Relaxed structures from a DFT study of amorphous ZrAl; melt-quenched

They can include metastable forms, forms that only their symmetry keeps from distorting, and reference structures, such as a clean host or a free molecule. Many lattices were held, and may come from another functional. Learned potentials proposed many of the starting structures, and made any amorphous part.

A cell of the glass (70 Al and 70 Zr atoms), relaxed in PBEsol with its volume free:
140
Lattice="13.9659 0 0 0 13.9659 0 0 0 13.9659" pbc="T T T"
Zr 3.228 6.289 0.028
Zr 1.975 1.325 0.137
Al 5.947 12.562 0.191
Al 5.62 4.404 0.268
Al 5.504 8.075 0.723
Al 8.153 1.859 0.854
Zr 0.776 4.47 0.916
Al 8.385 12.068 1.033
Zr 8.445 4.632 1.119
Zr 12.919 1.54 1.239
Al 11.817 4.998 1.162
Al 0.798 7.463 1.323
Al 3.407 3.509 1.513
Al 2.983 11.359 1.491
Al 10.684 7.234 1.634
Al 3.176 8.844 1.567
Zr 12.836 9.722 1.652
Al 12.57 12.789 1.7
Al 10.468 2.837 1.846
Zr 7.774 7.204 2.157
Zr 5.823 10.738 2.216
Al 8.474 9.723 2.25
Zr 3.885 0.197 2.384
Al 10.58 11.291 2.395
Zr 6.767 0.03 2.62
Zr 10.038 0.107 2.595
Zr 5.9 2.711 2.659
Zr 1.081 12.928 2.651
Al 1.301 1.999 2.84
Zr 5.136 5.532 2.817
Al 13.042 3.706 3.148
Zr 2.56 6.576 3.117
Zr 13.065 6.677 3.424
Zr 5.121 8.449 3.562
Al 8.548 2.461 3.705
Zr 1.096 9.38 3.702
Al 8.305 12.021 3.699
Zr 10.364 5.128 3.752
Al 7.57 4.927 3.927
Zr 10.802 8.824 3.917
Al 12.807 11.418 4.009
Al 11.214 2.324 4.275
Zr 3.608 11.261 4.338
Zr 13.284 0.277 4.484
Zr 3.491 3.065 4.52
Al 1.001 4.792 4.52
Al 2.294 0.262 4.778
Al 8.684 7.236 4.829
Zr 7.467 9.672 4.978
Zr 5.004 0.567 5.417
Al 3.075 8.389 5.433
Al 8.098 0.353 5.51
Al 0.766 2.468 5.501
Zr 10.355 11.594 5.523
Al 1.037 11.867 5.459
Al 3.243 5.669 5.566
Zr 5.844 6.723 5.595
Zr 6.171 12.153 5.647
Al 10.775 0.32 5.673
Zr 6.382 3.265 5.856
Zr 12.549 4.194 5.96
Zr 12.819 9.528 6.104
Zr 11.11 6.494 6.24
Zr 0.513 7.099 6.207
Zr 9.471 2.861 6.648
Al 9.906 9.057 6.594
Al 8.3 5.49 6.651
Al 3.45 12.324 6.953
Zr 5.06 9.615 7.187
Zr 12.858 12.626 7.152
Al 4.021 2.379 7.341
Zr 1.817 9.855 7.442
Zr 1.543 0.719 7.459
Zr 12.566 1.689 7.468
Zr 1.659 4.376 7.464
Al 7.517 8.122 7.486
Al 4.726 4.96 7.672
Al 3.099 7.137 7.742
Zr 8.171 11.158 7.706
Zr 6.794 1.023 8.017
Al 13.079 5.709 8.206
Zr 10.119 13.731 8.28
Al 11.789 8.001 8.423
Al 10.936 10.972 8.49
Al 5.781 12.201 8.48
Al 11.198 3.93 8.569
Al 7.532 4.063 8.647
Al 13.379 10.101 8.857
Al 1.313 12.311 8.935
Zr 3.886 0.186 9.114
Al 9.237 9.055 9.223
Zr 9.473 6.204 9.32
Zr 6.168 6.63 9.548
Al 3.707 11.081 9.548
Al 2.492 2.674 9.618
Zr 0.692 7.553 9.582
Al 3.649 8.548 9.809
Zr 9.099 2.087 9.906
Zr 5.176 3.328 9.9
Al 7.921 13.215 9.909
Zr 13.959 3.835 10.042
Zr 2.994 5.549 10.195
Zr 6.439 9.765 10.162
Al 11.997 1.647 10.307
Zr 12.63 12.343 10.511
Zr 0.804 0.693 10.562
Al 12.187 6.295 10.682
Al 6.422 1.203 10.991
Zr 11.5 9.036 10.973
Al 10.462 4.193 11.088
Zr 1.038 10.32 11.053
Zr 9.306 11.153 11.115
Al 10.326 13.832 11.201
Al 2.611 12.618 11.341
Zr 5.563 12.534 11.375
Al 8.588 8.233 11.516
Al 3.638 1.063 11.657
Al 5.197 5.283 11.901
Al 5.117 7.901 12.002
Al 2.205 7.982 11.99
Zr 7.717 3.737 12.128
Al 0.922 5.664 12.153
Zr 2.902 3.599 12.508
Al 12.751 0.283 12.638
Al 0.027 2.599 12.617
Al 12.488 4.638 12.719
Zr 8.1 13.863 12.832
Zr 10.084 6.276 12.907
Zr 3.91 10.306 12.899
Al 12.766 10.547 12.887
Zr 10.477 2.192 13.078
Al 7.242 6.56 13.233
Zr 12.881 7.55 13.299
Zr 7.115 9.983 13.284
Zr 0.761 12.443 13.597
Zr 10.815 12.469 13.609
Al 3.59 13.118 13.605
Zr 5.404 1.459 13.775
Zr 10.237 9.413 13.932
Al 1.205 9.654 13.884

A cell of the glass (70 Al and 70 Zr atoms), relaxed in PBEsol with its volume free:
140
Lattice="13.948 0 0 0 13.948 0 0 0 13.948" pbc="T T T"
Al 13.755 0.368 0.171
Al 8.159 0.462 0.317
Zr 4.339 3.683 0.349
Al 1.975 2.023 0.421
Al 9.209 2.816 0.417
Zr 6.131 12.524 0.356
Zr 3.096 6.344 0.459
Al 2.229 8.983 0.452
Zr 12.019 11.79 0.537
Al 12.117 8.868 0.619
Al 7.638 9.9 0.583
Al 3.73 11.17 0.597
Al 9.485 7.606 0.715
Zr 11.708 5.647 0.945
Al 4.608 0.946 0.962
Zr 6.615 6.908 1.076
Zr 0.904 11.444 1.066
Zr 10.966 0.656 1.175
Al 6.988 3.984 1.314
Al 10.078 10.12 1.707
Al 2.313 4.158 2.03
Al 0.304 5.552 1.994
Al 1.571 0.082 2.06
Zr 13.679 2.641 2.137
Al 4.341 8.132 2.107
Al 10.944 3.252 2.277
Zr 0.302 8.308 2.484
Zr 9.093 5.409 2.581
Zr 5.671 10.619 2.621
Zr 8.34 12.065 2.601
Al 3.746 12.819 2.585
Al 11.144 7.857 2.827
Al 5.629 2.368 2.862
Zr 8.554 1.528 3.044
Zr 4.898 5.187 3.001
Al 2.726 10.087 3.036
Al 13.186 13.523 2.977
Al 6.209 13.733 3.135
Zr 8.072 8.466 3.161
Zr 12.758 10.561 3.408
Al 10.845 12.728 3.397
Zr 2.896 1.973 3.537
Zr 2.365 6.642 3.785
Zr 12.157 5.265 3.91
Al 7.297 3.835 4.248
Al 0.939 4.006 4.388
Zr 11.171 1.589 4.486
Zr 1.645 12.741 4.687
Zr 4.985 8.42 4.822
Zr 10.068 10.211 4.795
Al 7.109 6.327 4.908
Al 9.878 6.975 4.86
Al 7.218 10.314 4.861
Al 12.67 8.099 4.957
Al 4.432 0.142 5.06
Zr 0.056 1.409 5.144
Al 4.098 11.158 5.147
Al 4.837 3.039 5.337
Zr 1.174 9.626 5.309
Al 9.507 13.273 5.641
Al 4.547 5.695 5.695
Al 0.302 6.078 5.822
Zr 12.549 12.754 5.842
Zr 7.747 1.595 5.892
Zr 9.58 4.264 5.92
Zr 6.617 12.709 5.893
Al 12.488 3.688 6.281
Al 2.565 1.314 6.382
Al 2.732 7.311 6.493
Zr 8.194 8.349 6.584
Zr 2.574 4.138 7.019
Zr 11.573 6.532 6.983
Zr 11.809 9.918 6.997
Al 5.802 9.951 7.209
Zr 6.592 4.274 7.279
Al 8.478 11.034 7.306
Zr 11.021 1.229 7.479
Al 0.94 13.534 7.48
Zr 3.031 9.815 7.571
Zr 3.909 12.746 7.563
Zr 5.294 1.437 7.69
Zr 0.292 8.07 7.824
Al 0.424 11.012 7.818
Zr 5.473 7.162 7.859
Al 10.667 12.372 7.945
Al 8.851 6.111 8.206
Zr 13.93 2.188 8.341
Al 8.709 2.642 8.45
Al 13.941 5.157 8.358
Zr 7.992 13.768 8.371
Zr 11.061 4.089 8.722
Al 10.099 8.442 8.721
Al 2.718 1.509 9.023
Zr 2.843 6.694 9.261
Zr 6.293 11.708 9.368
Zr 12.948 12.885 9.539
Al 12.063 6.64 9.682
Zr 7.397 8.624 9.653
Zr 4.706 3.933 9.796
Zr 12.484 9.523 9.821
Al 1.787 3.908 10.012
Zr 9.341 10.909 9.996
Zr 2.145 12.431 10.011
Al 6.821 2.077 10.083
Al 1.505 9.393 10.051
Zr 4.422 9.587 10.141
Al 11.926 1.66 10.231
Al 10.147 13.565 10.288
Zr 7.607 4.83 10.41
Zr 4.697 0.319 10.535
Al 5.321 6.837 10.656
Zr 13.107 4.1 10.95
Al 9.463 6.899 10.865
Zr 0.617 6.718 10.997
Zr 0.707 1.266 11.333
Al 10.412 4.501 11.403
Zr 7.417 13.516 11.53
Zr 9.318 1.981 11.588
Al 11.6 11.473 11.639
Al 3.237 5.248 11.827
Al 3.301 2.426 11.943
Al 2.884 7.973 11.945
Al 7.239 10.524 11.911
Al 4.785 11.798 11.906
Al 0.214 12.455 12.241
Al 2.433 10.681 12.328
Al 11.767 0.097 12.378
Zr 11.903 6.804 12.427
Al 7.379 7.63 12.391
Zr 10.042 9.28 12.429
Zr 13.726 9.603 12.466
Al 5.898 5.308 12.707
Zr 6.347 2.283 12.837
Zr 2.842 13.566 13.146
Zr 0.867 4.335 13.264
Zr 8.758 5.307 13.322
Zr 5.058 9.037 13.282
Zr 9.376 12.106 13.268
Zr 12.021 2.872 13.35
Al 0.357 7.115 13.794

A cell of the glass (70 Al and 70 Zr atoms), relaxed in PBEsol with its volume free:
140
Lattice="13.9653 0 0 0 13.9653 0 0 0 13.9653" pbc="T T T"
Zr 0.022 13.026 0.215
Al 5.861 13.411 0.232
Al 3.301 3.185 0.381
Zr 3.317 11.323 0.419
Zr 0.436 4.585 0.668
Al 6.323 10.875 0.907
Al 9.154 10.899 1.152
Zr 6.451 6.947 1.34
Al 11.479 9.524 1.29
Zr 8.301 13.775 1.451
Zr 1.051 1.648 1.63
Zr 3.163 6.237 1.642
Al 2.376 8.94 1.588
Al 11.11 0.773 1.659
Al 7.607 2.62 1.793
Al 9.898 4.177 1.831
Zr 9.706 7.219 1.776
Al 11.775 12.03 1.941
Al 12.246 5.855 2.047
Al 0.438 7.308 1.973
Zr 4.787 1.47 2.288
Zr 5.331 4.279 2.388
Zr 0.04 10.384 2.354
Al 1.759 12.974 2.402
Zr 4.618 12.629 2.592
Zr 12.484 3.08 2.656
Al 7.728 9.069 2.744
Zr 4.907 9.441 2.723
Al 2.519 3.583 2.841
Al 7.936 5.155 3.454
Zr 13.108 0.129 3.572
Zr 7.379 11.884 3.578
Al 2.635 10.775 3.68
Al 10.134 13.085 3.688
Zr 12.21 7.995 3.756
Zr 10.157 10.078 3.771
Zr 9.76 2.201 3.914
Zr 0.28 5.204 4.056
Al 10.673 5.153 4.086
Zr 5.724 7.01 4.12
Zr 2.043 7.838 4.239
Al 6.801 2.645 4.269
Al 3.455 5.297 4.369
Al 0.597 12.056 4.651
Al 0.854 2.286 4.766
Al 5.646 0.16 4.864
Al 4.819 11.537 5.114
Zr 2.69 13.728 5.137
Zr 4.038 2.529 5.178
Zr 8.926 7.409 5.177
Al 0.041 9.552 5.211
Al 6.91 9.685 5.245
Al 8.277 0.208 5.29
Al 4.108 9.054 5.48
Al 11.241 0.345 5.735
Zr 12.12 11.575 5.685
Zr 12.188 3.189 5.754
Al 9.178 11.721 5.802
Zr 6.113 4.956 6.077
Al 11.726 6.245 6.093
Al 0.265 7.131 6.342
Al 3.782 6.66 6.415
Al 11.22 8.965 6.393
Zr 2.176 10.879 6.648
Zr 13.923 0.043 6.656
Al 9.785 2.071 6.847
Zr 1.776 4.71 6.804
Zr 9.294 4.755 6.825
Zr 6.972 2.028 6.949
Al 6.074 7.841 7.007
Zr 6.736 12.444 7.018
Al 2.183 1.786 7.349
Al 4.563 0.419 7.48
Al 5.163 10.241 7.537
Zr 8.5 9.663 7.7
Al 10.567 11.983 7.939
Al 13.764 2.871 7.978
Al 13.774 9.31 7.991
Zr 4.419 3.284 8.069
Al 10.192 7.226 8.083
Al 8.742 13.927 8.243
Al 2.101 13.119 8.264
Zr 3.019 8.535 8.351
Al 7.627 6.628 8.531
Zr 11.69 0.726 8.647
Al 11.334 3.686 8.591
Zr 12.901 6.074 8.675
Al 7.015 4.114 9.004
Zr 4.632 5.98 8.995
Zr 13.211 12.072 9.07
Zr 11.255 9.615 9.41
Al 1.64 10.725 9.429
Al 1.584 6.379 9.47
Zr 4.292 11.974 9.466
Al 0.582 0.725 9.573
Zr 9.207 2.292 9.589
Zr 6.325 1.136 9.68
Zr 1.914 3.632 9.759
Al 7.103 12.306 9.929
Zr 5.971 8.945 9.993
Zr 3.379 1.022 10.2
Zr 9.521 5.287 10.152
Al 8.892 7.929 10.507
Al 8.575 10.303 10.473
Al 13.162 2.641 10.607
Zr 10.274 12.516 10.562
Zr 0.183 8.588 10.888
Al 11.59 7.264 10.991
Zr 4.679 3.713 11.148
Zr 3.688 6.903 11.341
Al 3.128 9.734 11.258
Zr 6.732 6.212 11.438
Al 10.848 1.11 11.486
Al 13.001 13.703 11.541
Al 7.662 3.353 11.559
Al 11.031 3.64 11.58
Zr 13.596 5.33 11.628
Zr 1.805 12.524 11.581
Al 5.134 13.518 11.791
Zr 8.063 0.405 12.036
Al 5.329 10.845 12.126
Zr 1.431 1.928 12.35
Zr 12.63 10.971 12.424
Al 2.307 4.716 12.478
Zr 10.312 9.556 12.58
Zr 7.951 11.775 12.73
Al 9.689 6.787 12.853
Zr 7.511 8.766 13.144
Al 1.509 7.148 13.302
Al 1.031 9.941 13.437
Zr 10.626 13.065 13.426
Zr 5.903 2.188 13.455
Zr 12.66 2.155 13.528
Al 4.938 5.28 13.554
Zr 4.368 8.548 13.608
Zr 9.574 2.301 13.744
Zr 12.646 7.625 13.671
Al 11.47 4.866 13.803
Zr 3.131 0.238 13.948
Zr 7.916 4.879 13.936
